Relaxed structures from a DFT study of interstitial Cu at the antiphase boundary on (110) in InAs (F-43m)

They can include metastable forms and reference structures, such as a clean host or a free molecule. Learned potentials proposed many of the starting structures, and made any amorphous part.

A guest at one site (As64CuIn64, charge +1), relaxed in r2SCAN:
129
Lattice="8.6396 -6.1091 0 8.6396 6.1091 0 0 0 34.6394" pbc="T T T"
As 4.316 -1.242 1.002
As 8.637 -1.242 0.997
As 12.955 -1.241 0.997
As 8.634 4.867 0.997
In 6.477 -2.765 1.064
In 10.796 -2.765 1.061
In 6.474 3.343 1.064
In 10.796 3.345 1.065
In 8.635 -5.817 3.136
In 4.316 0.29 3.145
In 8.637 0.295 3.135
In 12.955 0.295 3.135
As 6.476 -4.294 3.232
As 10.796 -4.298 3.226
As 6.475 1.813 3.231
As 10.796 1.817 3.233
As 4.316 -1.223 5.313
As 8.638 -1.221 5.295
As 12.956 -1.221 5.295
As 8.634 4.889 5.299
In 6.479 -2.735 5.374
In 10.796 -2.735 5.361
In 6.475 3.374 5.37
In 10.793 3.372 5.378
In 8.63 -5.957 7.55
As 6.474 -4.374 7.52
As 10.791 -4.382 7.5
In 8.638 0.149 7.545
In 12.962 0.151 7.545
As 6.482 1.727 7.513
As 10.8 1.722 7.519
In 4.318 0.17 7.553
In 4.289 -1.693 9.607
In 8.621 -1.665 9.628
In 12.983 -1.665 9.629
In 8.634 4.431 9.621
As 6.471 -3.25 9.704
As 10.803 -3.218 9.656
As 6.484 2.849 9.692
As 10.78 2.838 9.705
In 2.092 1.229 11.725
In 6.521 1.219 11.826
In 10.805 1.189 11.826
In 15.115 1.19 11.802
As 4.329 -0.286 11.935
As 8.654 -0.338 11.919
As 12.963 -0.324 11.909
As 8.63 5.778 11.903
As 6.515 -3.403 13.992
As 10.825 -3.352 13.975
As 10.788 2.731 13.992
As 6.506 2.764 13.994
In 4.344 -1.942 14.084
In 8.608 -1.81 14.096
In 12.992 -1.805 14.08
Cu 3.613 0.736 14.067
In 8.663 4.304 14.084
As 4.336 -0.289 16.222
As 8.652 -0.306 16.25
As 12.958 -0.302 16.242
In 6.512 1.248 16.172
In 10.805 1.225 16.171
In 15.109 1.225 16.192
In 2.085 1.256 16.269
As 8.619 5.798 16.254
As 6.47 -3.341 18.332
As 10.778 2.748 18.329
As 6.477 2.753 18.339
As 10.801 -3.319 18.378
In 4.29 -1.851 18.445
In 8.624 -1.811 18.431
In 12.976 -1.81 18.419
In 8.628 4.284 18.433
In 2.148 1.225 20.514
In 6.477 1.231 20.5
In 10.797 1.229 20.5
In 15.11 1.239 20.499
As 4.313 -0.29 20.57
As 8.635 -0.291 20.584
As 12.958 -0.293 20.578
As 8.627 5.817 20.579
As 6.474 -3.362 22.649
As 6.472 2.743 22.647
As 10.793 2.746 22.645
As 10.795 -3.363 22.653
In 4.313 -1.849 22.739
In 8.634 -1.849 22.746
In 12.955 -1.848 22.742
In 8.631 4.259 22.742
As 4.314 -0.196 24.858
As 8.635 -0.196 24.862
As 12.954 -0.196 24.86
In 2.153 1.378 24.92
In 6.474 1.378 24.917
In 10.794 1.38 24.915
In 15.114 1.378 24.917
As 8.634 5.911 24.86
In 6.475 -2.906 26.992
In 10.794 -2.906 26.994
As 4.315 -1.333 27.032
As 8.635 -1.332 27.035
As 12.954 -1.332 27.033
In 6.474 3.203 26.993
In 10.794 3.203 26.992
As 8.634 4.776 27.034
In 8.635 -5.792 29.166
As 6.475 -4.277 29.248
As 10.795 -4.279 29.249
In 4.315 0.316 29.166
In 8.635 0.318 29.167
In 12.955 0.318 29.166
As 6.475 1.831 29.248
As 10.795 1.832 29.248
As 4.316 -1.241 31.317
As 8.636 -1.241 31.316
As 12.955 -1.241 31.315
As 8.635 4.868 31.315
In 6.476 -2.762 31.403
In 10.795 -2.763 31.403
In 6.475 3.347 31.403
In 10.795 3.347 31.403
In 8.635 -5.82 33.475
As 6.476 -4.296 33.549
As 10.795 -4.298 33.548
In 4.316 0.289 33.478
In 8.636 0.29 33.475
In 12.955 0.29 33.475
As 6.475 1.812 33.549
As 10.795 1.813 33.55

A guest at one site (As64CuIn64, charge +1), relaxed in r2SCAN:
129
Lattice="8.6396 -6.1091 0 8.6396 6.1091 0 0 0 34.6394" pbc="T T T"
In 6.48 -2.758 1.05
In 10.798 -2.758 1.048
As 4.319 -1.236 0.989
As 8.639 -1.235 0.986
As 12.958 -1.235 0.986
In 6.477 3.351 1.05
As 8.638 4.873 0.989
In 10.798 3.352 1.053
In 8.639 -5.811 3.125
In 4.318 0.298 3.125
In 8.636 0.304 3.119
In 12.961 0.304 3.119
As 6.481 -4.286 3.221
As 10.798 -4.289 3.218
As 6.476 1.823 3.221
As 10.798 1.82 3.223
In 10.798 -2.71 5.339
As 4.311 -1.212 5.293
As 8.631 -1.211 5.281
As 12.965 -1.211 5.281
As 8.646 4.897 5.293
In 6.47 -2.726 5.359
In 6.486 3.383 5.359
In 10.798 3.371 5.367
In 8.646 -5.938 7.538
As 6.477 -4.378 7.498
As 10.798 -4.345 7.486
In 4.311 0.171 7.538
In 8.637 0.158 7.528
In 12.959 0.158 7.528
As 6.481 1.731 7.497
As 10.798 1.726 7.527
In 8.571 -1.685 9.592
In 13.025 -1.684 9.592
In 4.313 -1.638 9.624
In 8.644 4.471 9.625
As 6.439 -3.266 9.684
As 10.798 -3.292 9.738
As 6.518 2.843 9.684
As 10.798 2.892 9.682
Cu 10.798 -1.231 11.225
In 6.444 1.234 11.819
In 15.153 1.234 11.819
As 4.331 -0.339 11.927
In 2.159 1.164 11.875
In 10.799 1.384 11.887
As 8.626 5.77 11.927
As 8.654 -0.314 11.954
As 12.943 -0.314 11.954
As 6.466 -3.374 14.005
As 10.798 -3.349 13.995
As 6.491 2.735 14.005
In 4.339 -1.81 14.118
In 8.624 -1.843 14.127
In 12.973 -1.843 14.127
As 10.798 2.8 14.077
In 8.618 4.299 14.118
In 2.159 1.232 16.186
In 6.481 1.229 16.197
In 10.798 1.209 16.209
In 15.116 1.229 16.197
As 4.321 -0.289 16.257
As 8.634 -0.304 16.257
As 12.963 -0.304 16.257
As 8.636 5.82 16.257
As 10.798 -3.35 18.338
As 6.475 -3.348 18.341
As 6.482 2.762 18.341
As 10.798 2.757 18.345
In 4.316 -1.825 18.424
In 8.638 -1.83 18.43
In 12.959 -1.83 18.43
In 8.641 4.284 18.424
In 2.159 1.226 20.494
In 6.479 1.226 20.495
In 10.798 1.226 20.501
In 15.117 1.226 20.495
As 4.318 -0.295 20.576
As 8.639 -0.296 20.578
As 12.958 -0.296 20.578
As 8.639 5.814 20.576
As 6.478 -3.366 22.642
As 10.798 -3.365 22.641
As 6.479 2.743 22.642
As 10.798 2.744 22.646
In 4.319 -1.851 22.735
In 8.638 -1.852 22.736
In 12.959 -1.852 22.736
In 8.638 4.258 22.735
As 4.319 -0.198 24.855
As 8.638 -0.198 24.855
As 12.958 -0.198 24.855
In 2.159 1.376 24.906
In 6.479 1.376 24.907
In 10.798 1.376 24.909
In 15.118 1.376 24.907
As 8.638 5.911 24.855
In 6.478 -2.907 26.981
In 10.798 -2.907 26.981
As 4.319 -1.333 27.028
As 8.638 -1.333 27.028
As 12.958 -1.333 27.028
In 6.479 3.202 26.981
In 10.798 3.203 26.983
As 8.638 4.776 27.028
In 8.638 -5.79 29.154
As 6.478 -4.276 29.24
As 10.798 -4.277 29.24
In 4.319 0.319 29.154
In 8.638 0.32 29.154
In 12.958 0.32 29.154
As 6.478 1.833 29.24
As 10.798 1.833 29.242
As 4.319 -1.238 31.307
As 8.638 -1.237 31.307
As 12.958 -1.237 31.307
As 8.638 4.872 31.307
In 6.479 -2.759 31.391
In 10.798 -2.759 31.39
In 6.478 3.351 31.391
In 10.798 3.351 31.392
In 8.638 -5.815 33.463
As 6.479 -4.292 33.54
As 10.798 -4.293 33.539
In 4.319 0.294 33.463
In 8.639 0.295 33.461
In 12.958 0.295 33.461
As 6.478 1.817 33.54
As 10.798 1.818 33.542

A guest at one site (As64CuIn64, charge +1), relaxed in r2SCAN:
129
Lattice="8.6396 -6.1091 0 8.6396 6.1091 0 0 0 34.6394" pbc="T T T"
In 6.489 -2.756 1.044
In 10.808 -2.763 1.028
As 4.327 -1.237 1.004
As 8.649 -1.235 0.98
As 12.961 -1.232 0.979
In 6.477 3.353 1.042
As 8.643 4.867 0.982
In 10.807 3.349 1.05
In 8.644 -5.815 3.114
In 4.33 0.293 3.148
In 8.641 0.316 3.103
In 12.976 0.3 3.118
As 6.492 -4.286 3.212
As 10.807 -4.298 3.19
As 6.479 1.824 3.213
As 10.812 1.819 3.22
In 10.8 -2.687 5.279
As 4.332 -1.25 5.315
As 8.637 -1.194 5.263
As 12.983 -1.213 5.279
As 8.642 4.892 5.281
In 6.509 -2.746 5.361
In 6.496 3.363 5.362
In 10.789 3.367 5.366
As 10.778 -4.352 7.377
In 8.648 -5.958 7.531
As 6.491 -4.377 7.504
In 8.693 0.124 7.537
In 4.321 0.199 7.495
In 12.975 0.152 7.533
As 6.528 1.714 7.51
As 10.821 1.732 7.513
As 10.882 -3.331 9.627
In 12.998 -1.665 9.61
In 8.667 4.458 9.632
As 6.504 -3.245 9.683
In 4.332 -1.711 9.687
In 8.679 -1.68 9.654
As 6.512 2.848 9.692
As 10.807 2.85 9.697
Cu 3.636 0.865 10.038
In 10.81 1.203 11.84
In 15.069 1.224 11.846
As 8.658 -0.328 11.922
As 12.948 -0.337 11.903
In 6.518 1.22 11.851
As 8.565 5.767 11.938
As 4.356 -0.343 12.018
In 2.05 1.159 12.084
As 6.468 -3.357 14.012
As 6.464 2.742 14.017
As 10.759 2.743 14.002
As 10.784 -3.298 14.086
In 8.601 -1.797 14.113
In 12.976 -1.805 14.094
In 8.605 4.279 14.123
In 4.284 -1.892 14.206
As 12.947 -0.291 16.244
In 2.136 1.232 16.23
In 6.465 1.233 16.2
In 10.782 1.228 16.189
In 15.108 1.231 16.196
As 4.301 -0.286 16.276
As 8.62 -0.291 16.262
As 8.624 5.812 16.257
As 6.465 -3.347 18.344
As 6.464 2.765 18.345
As 10.786 2.759 18.34
As 10.786 -3.338 18.363
In 4.304 -1.827 18.44
In 8.622 -1.823 18.431
In 12.948 -1.817 18.42
In 8.628 4.282 18.428
In 2.148 1.229 20.509
In 6.467 1.231 20.499
In 10.788 1.229 20.496
In 15.109 1.228 20.497
As 4.308 -0.292 20.586
As 8.627 -0.29 20.579
As 12.948 -0.292 20.575
As 8.629 5.815 20.578
As 6.471 -3.364 22.644
As 6.47 2.747 22.645
As 10.79 2.746 22.643
As 10.79 -3.361 22.65
In 4.311 -1.851 22.741
In 8.629 -1.848 22.736
In 12.951 -1.848 22.734
In 8.631 4.259 22.736
As 4.313 -0.197 24.859
As 8.633 -0.195 24.855
As 12.953 -0.195 24.854
In 2.153 1.377 24.911
In 6.472 1.378 24.908
In 10.793 1.379 24.907
In 15.114 1.378 24.908
As 8.633 5.912 24.856
In 6.476 -2.905 26.981
In 10.796 -2.904 26.981
As 4.316 -1.333 27.031
As 8.636 -1.331 27.027
As 12.955 -1.331 27.026
In 6.475 3.204 26.981
In 10.795 3.204 26.981
As 8.635 4.776 27.028
In 8.637 -5.789 29.152
As 6.479 -4.275 29.239
As 10.798 -4.277 29.236
In 4.319 0.319 29.158
In 8.638 0.322 29.152
In 12.958 0.321 29.151
As 6.478 1.833 29.239
As 10.798 1.835 29.24
As 4.322 -1.237 31.313
As 8.641 -1.237 31.303
As 12.96 -1.237 31.303
As 8.639 4.87 31.304
In 6.482 -2.758 31.389
In 10.801 -2.758 31.382
In 6.479 3.35 31.388
In 10.8 3.353 31.389
In 8.641 -5.818 33.459
As 6.484 -4.292 33.537
As 10.802 -4.297 33.525
In 4.324 0.291 33.471
In 8.644 0.296 33.456
In 12.962 0.298 33.455
As 6.482 1.815 33.537
As 10.803 1.819 33.538

A guest at one site (As64CuIn64, charge +1), relaxed in r2SCAN:
129
Lattice="8.6396 -6.1091 0 8.6396 6.1091 0 0 0 34.6394" pbc="T T T"
As 4.32 -1.243 1.028
As 8.641 -1.24 1.028
As 12.959 -1.24 1.028
As 8.64 4.866 1.028
In 6.481 -2.762 1.108
In 10.8 -2.763 1.117
In 6.478 3.347 1.108
In 10.8 3.344 1.102
In 8.64 -5.815 3.177
In 4.32 0.294 3.177
In 8.64 0.296 3.177
In 12.96 0.296 3.177
As 6.481 -4.293 3.26
As 10.8 -4.295 3.266
As 6.479 1.816 3.26
As 10.8 1.816 3.256
As 4.32 -1.221 5.325
As 8.64 -1.221 5.325
As 12.96 -1.221 5.325
As 8.64 4.888 5.325
In 6.48 -2.734 5.413
In 10.8 -2.733 5.417
In 6.479 3.375 5.413
In 10.8 3.375 5.411
As 6.48 -4.386 7.535
As 10.8 -4.386 7.538
As 6.48 1.723 7.535
As 10.8 1.723 7.533
In 8.64 -5.959 7.584
In 4.32 0.15 7.584
In 8.64 0.15 7.584
In 12.96 0.15 7.584
As 6.48 -3.248 9.706
As 10.8 -3.248 9.709
In 4.32 -1.675 9.657
In 8.64 -1.675 9.657
In 12.96 -1.675 9.657
As 6.48 2.861 9.706
As 10.8 2.861 9.704
In 8.64 4.434 9.657
In 2.16 1.209 11.831
In 6.48 1.209 11.828
In 10.8 1.208 11.825
In 15.119 1.209 11.828
As 4.32 -0.304 11.916
As 8.64 -0.305 11.917
As 12.96 -0.305 11.917
As 8.64 5.805 11.916
As 6.479 -3.341 13.982
As 10.8 -3.342 13.985
As 6.481 2.768 13.982
As 10.8 2.769 13.976
In 4.32 -1.819 14.065
In 8.64 -1.821 14.064
In 12.96 -1.821 14.064
In 8.64 4.29 14.065
In 2.16 1.239 16.14
In 6.481 1.236 16.134
In 10.8 1.237 16.125
In 15.118 1.236 16.134
As 4.32 -0.283 16.214
As 8.641 -0.286 16.213
As 12.959 -0.286 16.213
As 8.64 5.826 16.214
As 6.476 -3.338 18.298
As 10.8 -3.34 18.31
As 6.484 2.771 18.298
As 10.8 2.77 18.29
In 4.318 -1.814 18.361
In 8.638 -1.82 18.359
In 12.962 -1.82 18.359
In 8.642 4.295 18.361
In 2.16 1.24 20.449
In 6.482 1.24 20.431
In 10.8 1.205 20.399
In 15.119 1.24 20.431
As 4.324 -0.276 20.528
As 8.634 -0.294 20.533
As 12.966 -0.293 20.533
As 8.636 5.832 20.528
As 10.8 2.806 22.505
As 6.483 -3.367 22.606
As 10.8 -3.366 22.629
As 6.478 2.742 22.606
In 4.348 -1.824 22.669
In 8.645 -1.846 22.676
In 12.955 -1.847 22.675
In 8.612 4.286 22.669
As 4.338 -0.22 24.838
As 8.652 -0.18 24.816
As 12.948 -0.181 24.815
In 10.801 1.622 24.799
As 8.622 5.89 24.838
In 2.161 1.331 24.852
In 6.452 1.413 24.88
In 15.147 1.413 24.879
Cu 10.8 -0.764 25.941
In 6.451 -2.941 27.001
As 4.338 -1.307 27.043
In 6.507 3.169 27.002
In 10.8 3.251 27.03
As 8.621 4.802 27.042
In 10.8 -3.149 27.083
As 8.651 -1.348 27.065
As 12.947 -1.346 27.065
In 8.612 -5.813 29.211
In 4.348 0.297 29.212
In 8.645 0.319 29.205
In 12.955 0.32 29.205
As 6.478 -4.269 29.276
As 6.483 1.84 29.276
As 10.799 1.839 29.253
As 10.8 -4.333 29.377
As 8.633 -1.233 31.348
As 12.966 -1.233 31.348
As 4.324 -1.25 31.353
In 10.8 3.342 31.432
As 8.636 4.859 31.353
In 6.482 -2.767 31.451
In 10.8 -2.731 31.482
In 6.479 3.342 31.451
In 8.642 -5.821 33.52
In 4.318 0.288 33.52
In 8.638 0.294 33.522
In 12.962 0.294 33.522
As 6.484 -4.297 33.584
As 10.8 -4.296 33.592
As 6.475 1.812 33.584
As 10.8 1.814 33.572
